Relaxed surfaces of CuPd2Ir3O6 (P-3m1)

Miller indices refer to the conventional cell with roughly a = 3.1 Å, c = 17.7 Å. A slab's termination, or an adsorbate's site, needn't be the most stable one. Unless it was free, the lattice is the bulk crystal's, which may come from another functional.

A (10-11) slab (4 Cu, 12 Ir, 24 O and 8 Pd atoms), relaxed in r2SCAN with the first 15 atoms held:
48
Lattice="3.1518 0 0 1.5759 17.6024 0 0 0 24.8289" pbc="T T F"
Ir 1.576 1.786 11.198
Ir 3.152 7.743 11.212
Ir 1.576 13.7 11.226
O 3.152 2.56 12.241
O 1.576 8.524 12.256
O 3.152 14.519 12.276
Pd 3.152 4.55 12.553
Pd 1.576 10.513 12.568
Cu 3.152 16.333 12.561
O 1.576 0.544 12.845
O 3.152 6.539 12.865
O 1.576 12.503 12.88
Ir 3.152 1.362 13.895
Ir 1.576 7.32 13.909
Ir 3.152 13.277 13.923
O 1.576 2.198 7.195
O 1.576 16.25 7.504
O 3.152 7.385 7.556
Cu 1.576 0.42 7.751
Pd 3.152 5.283 7.878
Pd 1.576 10.618 7.857
Ir 3.152 2.73 8.277
Ir 1.576 8.179 8.468
Ir 3.152 15.676 8.575
O 1.576 3 9.578
O 3.152 8.901 9.585
O 1.576 14.973 9.654
Pd 1.576 4.944 10.066
Pd 3.152 10.87 10.093
O 1.576 6.954 10.235
O 3.152 0.922 10.307
O 3.152 12.842 10.326
Cu 1.576 16.702 10.376
O 1.576 2.169 14.791
O 3.152 8.117 14.82
O 1.576 14.128 14.825
Pd 1.576 4.13 14.882
Pd 3.152 10.079 14.907
Cu 1.576 15.919 15.03
O 1.576 6.058 15.435
O 3.152 12.015 15.438
O 3.152 0.129 15.471
Ir 3.152 5.545 16.647
Ir 1.576 11.505 16.654
Ir 3.152 17.3 16.687
O 1.576 5.331 17.707
O 3.152 11.297 17.714
O 1.576 17.079 17.743

A (10-11) slab (8 Cu, 24 Ir, 48 O and 16 Pd atoms), relaxed in r2SCAN with the first 30 atoms held:
96
Lattice="3.1518 0 0 0 35.2048 0 0 0 25.1061" pbc="T T F"
Ir 0 2.209 11.191
Ir 1.576 8.166 11.205
Ir 0 14.124 11.219
Ir 1.576 19.811 11.191
Ir 0 25.769 11.205
Ir 1.576 31.726 11.219
O 1.576 2.984 12.233
O 0 8.948 12.248
O 0 20.586 12.233
O 1.576 26.55 12.248
O 1.576 14.942 12.268
O 0 32.544 12.268
Pd 1.576 4.973 12.545
Pd 0 22.575 12.545
Pd 0 10.937 12.561
Cu 1.576 16.756 12.553
Pd 1.576 28.539 12.561
Cu 0 34.358 12.553
O 0 0.968 12.838
O 1.576 18.57 12.838
O 1.576 6.962 12.858
O 0 12.926 12.873
O 0 24.564 12.858
O 1.576 30.528 12.873
Ir 1.576 1.786 13.887
Ir 0 7.743 13.901
Ir 1.576 13.7 13.915
Ir 0 19.388 13.887
Ir 1.576 25.345 13.901
Ir 0 31.303 13.915
O 0 26.874 7.233
O 1.576 8.543 7.302
O 1.576 21.782 7.392
O 1.576 31.745 7.364
O 0 1.512 7.589
O 0 13.562 7.585
Cu 0 34.843 7.755
Pd 0 11.529 7.877
Pd 1.576 29.727 7.947
Ir 0 9.053 8.259
Ir 1.576 27.128 8.285
Ir 0 32.462 8.284
Ir 1.576 2.412 8.465
Ir 1.576 14.349 8.492
Ir 0 21.59 8.46
O 0 3.337 9.499
O 0 15.303 9.531
O 1.576 9.356 9.585
O 0 27.039 9.637
O 1.576 32.914 9.58
O 1.576 21.074 9.681
Cu 1.576 34.751 9.82
Pd 0 5.314 10.086
Pd 1.576 11.313 10.07
Cu 0 17.094 10.05
O 1.576 1.388 10.18
O 1.576 13.344 10.24
Pd 1.576 23.018 10.197
Pd 0 28.976 10.159
O 0 7.305 10.292
O 0 18.891 10.325
O 1.576 24.992 10.263
O 0 30.925 10.335
O 1.576 8.604 14.814
O 1.576 20.189 14.771
O 0 26.122 14.843
O 1.576 32.223 14.781
O 0 2.566 14.866
O 0 14.521 14.926
Pd 1.576 22.138 14.947
Pd 0 28.096 14.909
Pd 0 4.597 15.036
Pd 1.576 10.596 15.02
Cu 1.576 34.021 15.056
Cu 0 16.363 15.286
O 0 30.04 15.425
O 0 6.553 15.521
O 0 18.2 15.526
O 1.576 24.075 15.469
O 1.576 0.606 15.575
O 1.576 12.572 15.607
Ir 0 1.56 16.614
Ir 0 13.497 16.641
Ir 1.576 29.524 16.646
Ir 1.576 6.857 16.848
Ir 1.576 18.652 16.822
Ir 0 23.986 16.821
Pd 1.576 4.38 17.229
Pd 0 21.387 17.159
Cu 1.576 16.271 17.351
O 1.576 2.347 17.521
O 1.576 14.398 17.517
O 0 19.37 17.742
O 0 29.332 17.714
O 0 7.367 17.804
O 1.576 24.24 17.873

A (01-11) slab (8 Cu, 24 Ir, 48 O and 16 Pd atoms), relaxed in r2SCAN:
96
Lattice="6.3036 0 0 -1.5759 17.6024 0 0 0 25.1061" pbc="T T F"
Ir 0.001 10.018 7.283
O 1.577 13.694 7.259
O 4.727 13.693 7.26
Pd 1.782 11.801 7.846
Pd 4.523 11.801 7.846
Ir 3.152 14.634 7.975
Ir 0 14.663 7.953
O 1.655 9.78 8.071
O 4.652 9.78 8.072
O 0 1.846 8.262
O 3.152 1.845 8.264
Cu -0.005 0.057 8.601
Cu 3.158 0.057 8.601
O 1.58 15.811 8.718
O 4.724 15.811 8.718
Ir 1.575 2.857 8.994
Ir 4.728 2.858 8.994
O 0.001 7.868 9.326
O 3.152 7.851 9.374
O 0 3.932 9.811
O 3.152 3.925 9.813
Pd 3.152 5.949 9.818
Pd 0.001 5.964 9.792
Ir 1.592 8.978 9.882
Ir 4.713 8.977 9.882
O 0 14.121 9.91
O 3.152 14.122 9.943
Pd 0 12.104 10.292
Pd 3.152 12.116 10.328
O 0 10.105 10.608
O 3.152 10.113 10.622
Ir 1.574 15.16 10.661
Ir 4.73 15.16 10.661
O 1.575 2.249 10.913
O 4.728 2.248 10.913
Cu 1.575 0.411 10.975
Cu 4.729 0.41 10.977
O 0 16.235 11.404
O 3.152 16.234 11.408
Ir 0 3.287 11.717
Ir 3.152 3.285 11.718
O 1.571 8.338 11.836
O 4.732 8.338 11.836
Pd 1.57 6.342 12.185
Pd 4.734 6.342 12.185
O 1.576 4.332 12.489
O 4.727 4.332 12.489
Ir 0 9.439 12.549
Ir 3.152 9.434 12.557
O 1.576 14.54 12.617
O 4.728 14.54 12.617
Pd 1.582 12.53 12.921
Pd 4.722 12.53 12.921
O 1.58 10.534 13.27
O 4.723 10.534 13.27
Ir 0 15.587 13.388
Ir 3.152 15.585 13.389
O 0 2.638 13.698
O 3.152 2.637 13.703
Cu -0.001 0.86 14.129
Cu 3.153 0.858 14.131
O 1.577 16.623 14.193
O 4.727 16.624 14.193
Ir 1.578 3.712 14.445
Ir 4.725 3.712 14.445
O 0 8.76 14.484
O 3.151 8.768 14.498
Pd 0 6.757 14.778
Pd 3.151 6.768 14.814
O 0 4.75 15.163
O 3.152 4.751 15.196
Ir 1.56 9.895 15.224
Ir 4.743 9.895 15.224
Pd 0 12.924 15.288
Pd 3.151 12.908 15.314
O 0 14.947 15.293
O 3.151 14.94 15.295
O -0.001 11.021 15.732
O 3.151 11.004 15.78
Ir 1.576 16.015 16.112
Ir 4.727 16.014 16.112
O 1.572 3.061 16.388
O 4.731 3.061 16.388
Cu 1.57 1.213 16.505
Cu 4.733 1.213 16.505
O -0.001 17.027 16.843
O 3.152 17.026 16.844
O 1.497 9.092 17.035
O 4.804 9.092 17.035
Ir 0 4.239 17.131
Ir 3.152 4.209 17.153
Pd 1.369 7.071 17.26
Pd 4.933 7.071 17.26
O 1.575 5.179 17.847
O 4.728 5.179 17.846
Ir 3.151 8.854 17.823

A (01-12) slab (4 Cu, 12 Ir, 24 O and 8 Pd atoms), relaxed in r2SCAN:
48
Lattice="3.1518 0 0 0 18.2263 0 0 0 23.3681" pbc="T T F"
O 1.576 13.204 7.202
O 1.576 0.91 7.306
O 1.576 7.062 7.303
Ir 0 14.299 7.692
Ir 0 8.149 7.82
Ir 0 2.031 7.86
Pd 1.576 11.37 7.947
Cu 1.576 17.406 7.881
Pd 1.576 5.223 8.046
O 1.576 15.583 8.239
O 1.576 9.376 8.395
O 1.576 3.232 8.484
O 0 14.103 9.694
O 0 7.915 9.824
O 0 1.743 9.853
Cu 0 18.148 10.153
Pd 0 12.16 10.291
Ir 1.576 15.252 10.263
Pd 0 5.976 10.414
Ir 1.576 9.071 10.39
Ir 1.576 2.904 10.476
O 0 16.439 10.823
O 0 10.248 10.937
O 0 4.061 11.063
O 1.576 14.982 12.305
O 1.576 8.796 12.431
O 1.576 2.605 12.545
Ir 0 16.139 12.892
Ir 0 9.972 12.978
Pd 1.576 13.068 12.954
Ir 0 3.792 13.105
Pd 1.576 6.884 13.077
Cu 1.576 0.896 13.215
O 1.576 11.128 13.544
O 1.576 17.301 13.515
O 1.576 4.941 13.674
O 0 15.812 14.884
O 0 9.668 14.973
O 0 3.461 15.129
Pd 0 13.821 15.322
Pd 0 7.674 15.421
Cu 0 1.638 15.487
Ir 1.576 10.895 15.548
Ir 1.576 17.012 15.508
Ir 1.576 4.745 15.676
O 0 11.982 16.065
O 0 18.134 16.062
O 0 5.839 16.166

A (0001) slab (1 Cu, 3 Ir, 6 O and 2 Pd atoms), relaxed in r2SCAN with the first 4 atoms held:
12
Lattice="3.1518 0 0 -1.5759 2.7295 0 0 0 29.6959" pbc="T T F"
Pd 0 1.82 13.054
O 0 1.82 15.068
Ir 1.576 0.91 15.995
O 0 0 16.965
Pd 1.576 0.91 7.103
O 1.576 0.91 9.164
Ir 0 0 10.092
O 0 1.82 11.031
Cu 0 0 18.803
O 0 0 20.634
Ir 0 1.82 21.607
O 1.576 0.91 22.469
